Relaxed point defects in AgZn2InTe4 (I-4)

Each is one defect in a periodic cell, named by the atoms that it adds and removes. Nearby atoms may have rearranged, and its site needn't be the most stable one. Unless it was free, the lattice is the bulk crystal's, which may come from another functional.

Ag in place of one In atom (Ag7In5Te24Zn12, charge -2), relaxed in r2SCAN+rVV10:
48
Lattice="3.1333 -9.4 -6.2353 3.1333 9.4 -6.2353 9.4 -3.1333 6.2353" pbc="T T T"
Ag 6.265 0.001 -12.458
Zn 6.345 -3.175 -9.423
In 9.415 -0.032 -9.348
Zn 6.254 3.12 -9.317
Te 4.845 -4.667 -7.768
Te 7.718 -1.609 -7.771
Te 4.817 1.569 -7.727
Zn 6.272 -6.348 -6.282
Ag 9.445 -3.151 -6.247
Ag 3.145 -3.123 -6.238
Zn 6.351 0.008 -6.2
Ag 9.386 3.091 -6.221
Ag 3.136 3.19 -6.227
Zn 6.185 6.243 -6.195
Te 4.676 -7.714 -4.669
Te 7.831 -4.828 -4.73
Te 14.132 -4.834 -4.689
Te 4.684 -1.429 -4.701
Te 10.967 -1.449 -4.694
Te 7.828 1.462 -4.688
Te 4.717 4.777 -4.681
Zn 9.417 -6.273 -3.164
Zn 9.356 0.033 -3.191
In 6.255 -3.143 -3.121
In 12.566 -3.132 -3.123
Zn 3.147 0.038 -3.069
Ag 6.276 3.11 -3.1
In 12.505 3.121 -3.1
Zn 9.366 6.221 -3.051
Te 4.583 1.562 -1.561
Te 7.932 4.691 -1.557
Te 10.87 -10.967 -1.548
Te 7.978 -7.811 -1.549
Te 4.57 -4.709 -1.511
Te 10.838 -4.709 -1.544
Te 1.67 -1.549 -1.548
Te 7.943 -1.539 -1.542
Te 10.807 1.538 -1.543
Zn 9.41 -9.41 -0.005
Zn 9.376 -3.124 -0.003
Ag 6.21 0.014 -0.01
Zn 9.389 3.213 -0.049
Te 10.987 -7.953 1.537
Te 7.806 -4.582 1.529
Te 4.725 -1.719 1.535
Te 10.984 -1.686 1.515
Te 7.838 1.687 1.491
In 9.427 0.027 3.109

Ag in place of one In atom (Ag7In5Te24Zn12, charge -1, atomic moments summing to 0.7 μB), relaxed in r2SCAN+rVV10:
48
Lattice="3.1333 -9.4 -6.2353 3.1333 9.4 -6.2353 9.4 -3.1333 6.2353" pbc="T T T"
Zn 6.337 -3.182 -9.391
In 9.414 -0.025 -9.344
Zn 6.256 3.123 -9.319
Te 4.85 -4.682 -7.762
Te 7.726 -1.608 -7.762
Te 4.815 1.569 -7.735
Ag 9.455 -3.167 -6.262
Zn 6.274 -6.346 -6.24
Ag 3.145 -3.128 -6.247
Zn 6.341 0.009 -6.193
Zn 12.541 -0.005 -6.223
Ag 9.393 3.09 -6.247
Zn 6.205 6.24 -6.191
Te 4.668 -7.724 -4.668
Te 7.844 -4.823 -4.726
Te 14.146 -4.835 -4.688
Te 10.952 -1.454 -4.702
Te 4.68 -1.432 -4.707
Te 7.832 1.484 -4.7
Te 4.703 4.766 -4.7
Zn 9.413 -6.27 -3.155
Zn 9.354 0.034 -3.173
In 6.257 -3.139 -3.127
In 12.556 -3.137 -3.118
Zn 3.153 0.025 -3.066
Ag 6.263 3.113 -3.107
In 12.517 3.132 -3.111
Zn 9.38 6.234 -3.065
Te 4.577 1.581 -1.569
Te 7.946 4.681 -1.584
Te 10.861 -10.965 -1.54
Te 7.982 -7.817 -1.546
Te 4.576 -4.707 -1.519
Te 10.837 -4.711 -1.54
Te 1.675 -1.553 -1.536
Te 7.941 -1.535 -1.545
Te 10.807 1.556 -1.542
Ag 12.528 -12.53 -0.001
Zn 9.378 -3.125 0.006
Ag 6.211 0.017 -0.024
Ag 12.518 0.044 -0.008
Zn 9.385 3.208 -0.016
Te 10.993 -7.949 1.538
Te 7.801 -4.584 1.521
Te 4.725 -1.703 1.528
Te 10.986 -1.688 1.521
Te 7.827 1.683 1.495
In 9.421 0.021 3.114

Zn in place of one Te atom (Ag6In6Te23Zn13, charge -2), relaxed in r2SCAN+rVV10:
48
Lattice="3.1333 -9.4 -6.2353 3.1333 9.4 -6.2353 9.4 -3.1333 6.2353" pbc="T T T"
Zn 6.343 -3.272 -9.392
In 9.335 -0.113 -9.349
Zn 6.174 3.133 -9.343
Te 7.596 -1.611 -7.785
Te 4.657 1.606 -7.836
Te 4.775 -4.668 -7.732
Zn 6.456 0.42 -6.389
Zn 6.199 -6.283 -6.188
Ag 9.35 -3.105 -6.248
Ag 3.206 -2.979 -6.163
Zn 12.545 -0.092 -6.196
Zn 6.189 6.187 -6.156
Ag 3.146 9.354 -6.228
Ag 3.158 3.128 -6.071
Zn 8.188 1.231 -5.031
Te 14.163 -4.899 -4.689
Te 7.803 -4.815 -4.667
Te 10.929 -1.465 -4.679
Te 4.845 -1.267 -4.735
Te 4.626 -7.73 -4.644
Te 4.82 4.677 -4.567
Zn 9.551 0.429 -3.278
In 6.57 2.519 -3.319
In 12.507 -3.206 -3.204
Zn 9.39 -6.294 -3.128
In 6.26 -3.054 -3.08
Zn 3.191 -0.022 -3.081
In 12.518 3.123 -3.086
Zn 9.287 6.189 -3.033
Te 7.981 -7.938 -1.583
Te 8.03 -1.43 -1.628
Te 10.846 -11.036 -1.54
Te 4.545 -4.727 -1.528
Te 10.798 -4.722 -1.52
Te 1.716 -1.589 -1.533
Te 4.489 1.562 -1.458
Te 7.828 4.654 -1.532
Te 10.929 1.599 -1.378
Ag 6.379 -6.266 -0.176
Zn 9.302 -3.097 -0.037
Ag 6.25 -0.023 -0.043
Zn 9.365 3.24 -0.019
Te 10.983 -7.907 1.487
Te 4.721 -1.725 1.52
Te 7.82 1.68 1.51
Te 7.747 -4.613 1.551
Te 10.944 -1.753 1.564
In 9.393 -0.007 3.131

Zn in place of one Te atom (Ag6In6Te23Zn13, charge -4), relaxed in r2SCAN+rVV10:
48
Lattice="3.1333 -9.4 -6.2353 3.1333 9.4 -6.2353 9.4 -3.1333 6.2353" pbc="T T T"
Zn 6.157 -3.119 -9.363
In 9.429 -0.109 -9.358
Zn 6.207 2.953 -9.089
Te 7.615 -1.593 -7.823
Te 4.604 1.366 -7.762
Te 4.722 -4.629 -7.702
Te 7.603 3.868 -7.051
Ag 9.266 -3.165 -6.258
Zn 6.268 -6.211 -6.164
Zn 6.238 -0.017 -6.111
Zn 6.302 5.961 -6.09
Ag 9.933 2.654 -5.647
Zn 7.615 1.644 -5.277
Te 10.875 -1.385 -4.844
Te 14.052 -4.796 -4.749
Te 4.672 -1.519 -4.658
Te 4.688 -7.714 -4.614
Te 7.704 -4.708 -4.59
Te 4.527 4.804 -4.59
Zn 9.499 0.796 -3.846
Zn 9.325 -6.225 -3.259
In 6.423 2.878 -3.344
In 12.349 -3.119 -3.248
Zn 3.237 0.007 -3.13
Zn 9.439 6.217 -3.102
In 6.077 -3.093 -2.4
Te 8.253 -1.046 -1.878
Te 8.085 -7.912 -1.604
Te 10.708 -4.692 -1.582
Te 10.87 1.648 -1.642
Te 7.902 4.768 -1.56
Te 10.997 -11.048 -1.549
Te 1.925 -1.641 -1.46
Te 4.52 1.622 -1.49
Zn 9.37 -2.779 -0.263
Ag 6.336 -0.033 -0.166
Ag 12.502 0.064 -0.083
Zn 9.387 3.191 -0.112
Zn 9.524 -9.497 -0.005
Ag 0.159 -0.099 0.023
Ag 12.378 -6.189 0.053
Te 7.979 -4.418 1.456
Te 4.803 -1.743 1.461
Te 11.019 -1.667 1.526
Te 7.821 1.715 1.475
Te 11.034 -8.029 1.662
In 9.437 0.042 3.065
In 9.501 -6.148 3.158

Zn in place of one Te atom (Ag6In6Te23Zn13, charge +1, atomic moments summing to 0.6 μB), relaxed in r2SCAN+rVV10:
48
Lattice="3.1333 -9.4 -6.2353 3.1333 9.4 -6.2353 9.4 -3.1333 6.2353" pbc="T T T"
Zn 6.246 -3.179 -9.362
Te 4.79 -4.663 -7.752
Te 7.754 -1.638 -7.799
Te 4.757 1.626 -7.788
Zn 5.943 -0.306 -6.584
Zn 6.265 -6.267 -6.286
Ag 9.354 -3.183 -6.172
Ag 3.157 -3.071 -6.193
Zn 6.231 6.279 -6.219
Te 10.984 -1.5 -4.757
Te 4.68 -7.716 -4.744
Te 7.824 -4.872 -4.68
Te 14.12 -4.842 -4.708
Te 4.665 4.827 -4.725
Te 4.717 -1.41 -4.619
Zn 8.45 1.749 -4.439
In 6.371 3.059 -3.323
In 6.259 -9.402 -3.176
Zn 3.152 -6.289 -3.154
Zn 9.389 -6.298 -3.095
In 6.302 -3.173 -3.079
In 12.51 -3.194 -3.127
Zn 9.596 -0.068 -3.114
Zn 3.117 0.08 -3.079
Zn 9.338 6.271 -3.051
Te 7.959 -1.474 -1.575
Te 4.624 1.613 -1.589
Te 10.855 -10.992 -1.531
Te 7.939 -7.884 -1.509
Te 4.54 -4.745 -1.496
Te 10.81 -4.726 -1.503
Te 1.709 -1.526 -1.534
Te 10.838 1.585 -1.501
Te 7.882 4.714 -1.531
Ag 6.399 -6.161 -0.104
Zn 9.45 -9.421 0.012
Zn 9.347 -3.115 -0.021
Ag 6.225 0.021 -0.02
Zn 9.338 3.182 0.012
Ag 12.521 6.243 -0.003
Ag 12.483 0.004 0.062
Te 10.998 -7.938 1.533
Te 4.727 -1.699 1.514
Te 10.936 -1.702 1.534
Te 7.788 1.685 1.531
Te 7.788 -4.574 1.595
In 9.432 -6.266 3.149
In 9.382 0.016 3.121

Zn in place of one Te atom (Ag6In6Te23Zn13, charge -1, atomic moments summing to 0.6 μB), loosely relaxed in r2SCAN+rVV10:
48
Lattice="3.1333 -9.4 -6.2353 3.1333 9.4 -6.2353 9.4 -3.1333 6.2353" pbc="T T T"
Zn 6.306 -3.304 -9.445
In 9.382 -0.085 -9.399
Zn 6.216 3.131 -9.391
Te 7.686 -1.694 -7.892
Te 4.76 1.605 -7.819
Te 4.78 -4.665 -7.742
Zn 6.588 0.248 -6.493
Ag 9.346 3.035 -6.384
Zn 6.241 -6.271 -6.229
Ag 9.317 -3.066 -6.153
Ag 3.244 -2.949 -6.155
Zn 12.571 -0.056 -6.211
Zn 6.183 6.187 -6.181
Ag 3.125 3.085 -6.127
Te 4.895 -1.215 -4.761
Zn 7.959 1.25 -4.84
Te 4.666 -7.73 -4.695
Te 14.155 -4.853 -4.685
Te 7.804 -4.826 -4.654
Te 10.948 -1.43 -4.672
Te 4.786 4.646 -4.633
Zn 9.391 -6.291 -3.109
In 12.522 -3.168 -3.14
In 6.234 -3.063 -3.124
Zn 3.208 0.014 -3.113
Zn 9.414 0.172 -3.135
In 6.651 2.832 -3.149
In 12.521 3.118 -3.102
Zn 9.309 6.22 -3.062
Te 7.957 -7.923 -1.552
Te 4.535 -4.715 -1.56
Te 1.731 -1.58 -1.563
Te 7.967 -1.498 -1.559
Te 10.848 -11.029 -1.54
Te 10.815 -4.719 -1.511
Te 4.561 1.617 -1.533
Te 10.883 1.563 -1.442
Te 7.887 4.78 -1.415
Zn 9.286 -3.161 0.003
Ag 0.031 -0.044 -0.023
Ag 6.22 0.025 -0.029
Zn 9.39 3.216 0.006
Te 11.009 -7.888 1.475
Te 7.68 -4.69 1.533
Te 4.727 -1.736 1.483
Te 7.812 1.69 1.519
Te 10.913 -1.762 1.56
In 9.381 0 3.135

In in place of one Te atom (Ag6In7Te23Zn12, charge +3), relaxed in r2SCAN+rVV10:
48
Lattice="3.1333 -9.4 -6.2353 3.1333 9.4 -6.2353 9.4 -3.1333 6.2353" pbc="T T T"
Zn 6.167 -3.155 -9.412
Zn 6.273 3.085 -9.391
Te 7.752 -1.697 -7.86
Te 4.741 1.574 -7.853
Te 4.806 -4.681 -7.766
Zn 5.913 -0.38 -6.672
Ag 9.37 -3.274 -6.286
Zn 6.193 -6.285 -6.224
Ag 3.188 -3.075 -6.219
Te 4.594 4.863 -4.854
Te 14.091 -4.824 -4.763
Te 10.909 -1.5 -4.835
Te 4.642 -7.751 -4.731
Te 7.849 -4.906 -4.721
Te 4.73 -1.408 -4.655
In 8.747 2.287 -4.032
In 6.24 -9.392 -3.162
In 6.295 -3.204 -3.166
In 12.458 -3.2 -3.188
Zn 3.086 0.043 -3.178
Zn 9.377 -6.303 -3.089
Zn 9.759 -0.397 -2.843
In 5.807 3.572 -2.779
Te 4.54 -4.737 -1.551
Te 10.872 1.576 -1.554
Te 8.046 4.661 -1.595
Te 10.843 -10.987 -1.496
Te 7.935 -7.883 -1.519
Te 10.83 -4.758 -1.532
Te 1.734 -1.513 -1.53
Te 7.885 -1.549 -1.525
Te 4.539 1.514 -1.512
Ag 6.479 -6.037 -0.228
Zn 9.389 -3.155 -0.078
Zn 9.435 -9.389 0.013
Zn 3.175 -3.1 -0.034
Ag 12.492 -0.114 0.02
Ag 6.25 0.024 0.027
Ag 12.529 6.232 -0.031
Zn 9.366 3.045 0.094
Te 11.041 -7.96 1.494
Te 4.706 -1.678 1.51
Te 10.896 -1.712 1.519
Te 7.846 -4.573 1.616
Te 7.778 1.65 1.569
In 9.555 -6.272 3.109
Zn 6.275 -3.011 3.098
In 9.38 -0.007 3.153

In in place of one Te atom (Ag6In7Te23Zn12, charge -1, atomic moments summing to 1.1 μB), relaxed in r2SCAN+rVV10:
48
Lattice="3.1333 -9.4 -6.2353 3.1333 9.4 -6.2353 9.4 -3.1333 6.2353" pbc="T T T"
Zn 6.266 -3.246 -9.429
In 9.389 -0.053 -9.365
Zn 6.238 3.119 -9.339
Te 7.68 -1.677 -7.864
Te 4.784 1.577 -7.767
Te 4.784 -4.661 -7.747
Zn 6.365 -0.001 -6.354
Zn 6.226 -6.274 -6.223
Ag 3.128 -3.063 -6.21
Ag 9.312 -3.086 -6.164
Zn 12.551 -0.025 -6.218
Ag 3.132 3.141 -6.187
Zn 6.213 6.227 -6.185
Ag 3.155 9.369 -6.237
In 8.026 1.373 -4.954
Te 4.661 -7.724 -4.677
Te 7.796 -4.823 -4.669
Te 14.131 -4.844 -4.702
Te 4.706 -1.353 -4.735
Te 10.949 -1.441 -4.69
Te 4.742 4.733 -4.653
In 6.565 2.957 -3.184
Zn 9.398 -6.276 -3.137
In 6.211 -3.09 -3.124
In 12.536 -3.15 -3.136
Zn 9.429 0.028 -3.094
Zn 3.179 0.052 -3.084
In 12.538 3.128 -3.084
Zn 9.36 6.25 -3.058
Te 7.985 -7.866 -1.565
Te 10.865 -10.993 -1.523
Te 4.561 -4.714 -1.523
Te 10.809 -4.701 -1.538
Te 1.728 -1.551 -1.54
Te 7.931 -1.525 -1.535
Te 4.561 1.636 -1.524
Te 10.841 1.567 -1.486
Te 7.911 4.802 -1.436
Ag 6.372 -6.197 -0.118
Zn 9.358 -3.12 0.009
Ag 6.218 0.037 -0.031
Zn 9.374 3.2 -0.009
Te 10.988 -7.938 1.53
Te 4.735 -1.711 1.517
Te 10.965 -1.696 1.545
Te 7.82 1.692 1.51
Te 7.804 -4.579 1.571
In 9.394 0.012 3.123

In in place of one Te atom (Ag6In7Te23Zn12, charge -3), relaxed in r2SCAN+rVV10:
48
Lattice="3.1333 -9.4 -6.2353 3.1333 9.4 -6.2353 9.4 -3.1333 6.2353" pbc="T T T"
Zn 6.276 -3.194 -9.379
In 9.38 -0.078 -9.319
Zn 6.24 3.119 -9.282
Te 7.608 -1.606 -7.788
Te 4.737 1.554 -7.819
Te 4.779 -4.669 -7.745
Zn 6.247 -6.277 -6.212
Ag 9.33 -3.1 -6.223
Zn 12.549 -0.06 -6.202
Zn 6.284 0.145 -6.24
Ag 3.211 3.159 -6.178
Zn 6.271 6.202 -6.164
In 8.084 1.334 -4.992
Te 4.564 -1.308 -4.81
Te 14.135 -4.864 -4.719
Te 7.78 -4.79 -4.67
Te 10.938 -1.463 -4.692
Te 4.675 -7.715 -4.642
Te 4.727 4.805 -4.617
In 6.529 2.881 -3.339
Zn 9.358 -6.27 -3.182
In 12.514 -3.171 -3.188
Zn 9.386 0.156 -3.173
In 6.075 -3.052 -3.129
Zn 3.15 0.038 -3.068
In 12.52 3.099 -3.046
Zn 9.374 6.242 -3.05
Te 8.011 -7.864 -1.562
Te 10.778 -4.717 -1.576
Te 7.96 -1.533 -1.588
Te 10.896 -10.995 -1.524
Te 1.754 -1.582 -1.505
Te 4.548 1.62 -1.521
Te 7.897 4.753 -1.505
Te 4.619 -4.82 -1.416
Te 10.857 1.529 -1.432
Ag 6.27 0.032 -0.065
Ag 6.462 -6.239 0.012
Ag 12.465 -6.24 -0.003
Zn 9.369 -3.081 -0.024
Ag 0.05 -0.028 0.02
Zn 9.383 3.199 -0.049
Te 4.773 -1.689 1.532
Te 11.013 -1.691 1.527
Te 7.829 1.711 1.501
Te 10.99 -7.973 1.56
Te 7.878 -4.527 1.594
In 9.416 0.009 3.075

In in place of one Te atom (Ag6In7Te23Zn12, charge +2, atomic moments summing to 0.6 μB), relaxed in r2SCAN+rVV10:
48
Lattice="3.1333 -9.4 -6.2353 3.1333 9.4 -6.2353 9.4 -3.1333 6.2353" pbc="T T T"
Zn 6.221 -3.179 -9.366
Te 4.782 -4.66 -7.752
Te 7.742 -1.637 -7.819
Te 4.731 1.631 -7.812
Zn 5.894 -0.33 -6.638
Zn 6.227 -6.256 -6.261
Ag 9.323 -3.17 -6.176
Ag 3.162 -3.05 -6.207
Zn 6.234 6.277 -6.214
Te 10.99 -1.502 -4.788
Te 4.665 -7.728 -4.743
Te 7.825 -4.879 -4.691
Te 14.119 -4.845 -4.728
Te 4.632 4.823 -4.75
Te 4.716 -1.395 -4.63
In 8.65 1.883 -4.392
In 6.249 -9.402 -3.184
Zn 3.15 -6.306 -3.157
In 6.239 3.119 -3.199
Zn 9.4 -6.291 -3.114
In 6.287 -3.184 -3.119
In 12.512 -3.212 -3.144
Zn 3.095 0.063 -3.099
Zn 9.329 6.297 -3.039
Zn 9.761 -0.32 -2.89
Te 10.857 -10.999 -1.525
Te 7.976 -7.903 -1.548
Te 4.525 -4.735 -1.518
Te 10.807 -4.726 -1.517
Te 1.709 -1.529 -1.523
Te 7.905 -1.506 -1.529
Te 4.563 1.582 -1.549
Te 10.816 1.623 -1.531
Te 7.881 4.735 -1.512
Ag 6.527 -6.041 -0.266
Zn 9.481 -9.403 0.007
Zn 9.359 -3.132 -0.022
Ag 6.196 0.033 0.014
Ag 12.457 -0.006 0.035
Zn 9.307 3.184 0.041
Ag 12.52 6.24 -0.009
Te 11.029 -7.938 1.518
Te 4.715 -1.71 1.521
Te 10.922 -1.701 1.53
Te 7.785 1.673 1.531
Te 7.795 -4.572 1.628
In 9.491 -6.271 3.129
In 9.377 0.016 3.13

In in place of one Te atom (Ag6In7Te23Zn12, charge -2, atomic moments summing to 0.5 μB), relaxed in r2SCAN+rVV10:
48
Lattice="3.1333 -9.4 -6.2353 3.1333 9.4 -6.2353 9.4 -3.1333 6.2353" pbc="T T T"
Zn 6.277 -3.213 -9.389
In 9.368 -0.084 -9.339
Zn 6.207 3.125 -9.324
Te 7.623 -1.626 -7.806
Te 4.713 1.57 -7.824
Te 4.78 -4.665 -7.737
Zn 6.337 0.182 -6.338
Zn 6.226 -6.284 -6.213
Ag 3.129 -3.053 -6.2
Ag 9.319 -3.092 -6.197
Zn 12.546 -0.063 -6.202
Zn 6.228 6.219 -6.18
Ag 3.166 9.368 -6.222
Ag 3.177 3.126 -6.144
In 8.074 1.326 -4.94
Te 4.713 -1.333 -4.754
Te 14.139 -4.87 -4.713
Te 7.782 -4.809 -4.665
Te 10.953 -1.47 -4.686
Te 4.657 -7.721 -4.649
Te 4.729 4.783 -4.626
In 6.505 2.889 -3.292
In 12.514 -3.189 -3.185
Zn 9.484 0.188 -3.178
Zn 9.377 -6.277 -3.142
In 6.197 -3.06 -3.097
Zn 3.186 0.027 -3.088
In 12.529 3.117 -3.062
Zn 9.345 6.227 -3.044
Te 7.99 -7.891 -1.566
Te 7.986 -1.494 -1.579
Te 10.873 -11.006 -1.528
Te 4.574 -4.744 -1.498
Te 10.794 -4.718 -1.54
Te 1.737 -1.559 -1.533
Te 4.548 1.615 -1.511
Te 7.875 4.75 -1.479
Te 10.896 1.562 -1.419
Ag 6.413 -6.217 -0.101
Zn 9.333 -3.105 -0.015
Ag 6.253 0.019 -0.046
Zn 9.377 3.201 -0.037
Te 10.979 -7.937 1.525
Te 4.746 -1.707 1.522
Te 10.971 -1.713 1.546
Te 7.825 1.699 1.51
Te 7.816 -4.576 1.583
In 9.405 0.007 3.113

In in place of one Ag atom (Ag5In7Te24Zn12, charge +2), loosely relaxed in r2SCAN+rVV10:
48
Lattice="3.1333 -9.4 -6.2353 3.1333 9.4 -6.2353 9.4 -3.1333 6.2353" pbc="T T T"
In 6.272 0 -12.457
Zn 6.346 -3.152 -9.329
In 9.452 -0.084 -9.288
Zn 6.19 3.161 -9.325
Te 4.817 -4.64 -7.768
Te 7.7 -1.583 -7.734
Te 4.823 1.582 -7.749
Zn 6.297 -6.234 -6.32
Ag 9.361 -3.162 -6.213
Zn 6.249 -0.002 -6.204
Zn 12.498 0.025 -6.175
Ag 3.135 3.126 -6.229
Zn 6.304 6.225 -6.163
Te 4.721 -7.694 -4.677
Te 7.817 -4.85 -4.695
Te 14.082 -4.838 -4.687
Te 4.666 -1.451 -4.69
Te 10.914 -1.452 -4.723
Te 7.853 1.444 -4.722
Te 4.678 4.803 -4.703
In 12.446 3.086 -3.156
Zn 9.406 -6.264 -3.135
In 6.265 -3.13 -3.111
In 12.481 -3.06 -3.073
Zn 9.365 -0.011 -3.133
Zn 3.162 0.055 -3.146
In 6.279 3.11 -3.126
Zn 9.38 6.176 -3.147
Te 10.845 -10.959 -1.559
Te 7.974 -7.818 -1.54
Te 4.56 -4.718 -1.539
Te 10.849 -4.729 -1.549
Te 1.698 -1.58 -1.547
Te 7.946 -1.548 -1.535
Te 4.593 1.536 -1.524
Te 10.832 1.508 -1.53
Te 7.923 4.728 -1.526
Zn 9.365 3.106 -0.086
Ag 6.259 -6.279 -0.021
Ag 12.532 -6.237 -0.001
Zn 9.397 -3.138 -0.047
Ag 6.3 0.013 0.001
Te 10.989 -7.93 1.517
Te 7.816 -4.583 1.489
Te 4.764 -1.687 1.529
Te 10.984 -1.712 1.501
Te 7.838 1.699 1.529
In 9.49 0.041 3.056

In in place of one Ag atom (Ag5In7Te24Zn12, charge +1, atomic moments summing to 0.6 μB), loosely relaxed in r2SCAN+rVV10:
48
Lattice="3.1333 -9.4 -6.2353 3.1333 9.4 -6.2353 9.4 -3.1333 6.2353" pbc="T T T"
Zn 6.33 -3.171 -9.305
Zn 6.262 3.148 -9.318
In 9.501 -0.028 -9.245
Te 4.812 -4.687 -7.756
Te 4.827 1.596 -7.751
Te 7.714 -1.582 -7.743
Zn 6.29 -6.248 -6.272
Ag 9.375 -3.143 -6.211
In 15.603 -3.101 -6.234
Zn 6.252 -0.017 -6.226
Zn 12.529 0.031 -6.185
Ag 9.382 3.116 -6.233
Zn 6.278 6.238 -6.202
Te 7.847 -4.836 -4.691
Te 4.685 -1.46 -4.699
Te 10.943 -1.442 -4.72
Te 7.838 1.439 -4.71
Te 4.677 4.809 -4.703
Te 4.78 -7.691 -4.619
Te 14.026 -4.922 -4.608
In 12.498 3.065 -3.189
Zn 9.343 6.196 -3.194
Zn 9.422 -6.265 -3.126
In 6.264 -3.149 -3.112
In 12.506 -3.073 -3.077
Zn 3.162 0.023 -3.145
Zn 9.38 -0.008 -3.131
In 6.264 3.116 -3.12
Te 10.727 -10.886 -1.684
Te 1.71 -1.615 -1.595
Te 8.018 -7.766 -1.477
Te 4.583 -4.718 -1.516
Te 10.856 -4.703 -1.541
Te 7.942 -1.549 -1.541
Te 4.582 1.54 -1.527
Te 10.839 1.534 -1.543
Te 7.922 4.732 -1.54
Zn 9.35 3.108 -0.077
Ag 12.539 -6.235 -0.016
Zn 9.385 -3.137 -0.037
Ag 6.277 -0.002 -0.001
Ag 12.518 0.006 0.012
Te 11.044 -7.974 1.51
Te 7.821 -4.594 1.504
Te 4.706 -1.686 1.505
Te 10.977 -1.711 1.513
Te 7.81 1.694 1.505
In 9.448 0.04 3.05
